Relaxed structures from a DFT study of the gas-phase protolysis NbF5 + HI → NbF4I + HF

They can include metastable forms and fragments. Learned potentials proposed many of the starting structures.

The products' complex (5 F, 1 H, 1 I and 1 Nb atoms, singlet), relaxed in ωB97X-D3(BJ):
8
pbc="F F F"
Nb -0.122 0.429 -0.468
F -0.246 1.562 1
F -0.574 -1.198 1.217
F 0.26 1.667 -1.742
F -0.008 -1.101 -1.514
F -1.958 0.273 -0.476
I 2.346 -0.229 0.463
H 0.301 -1.404 1.521
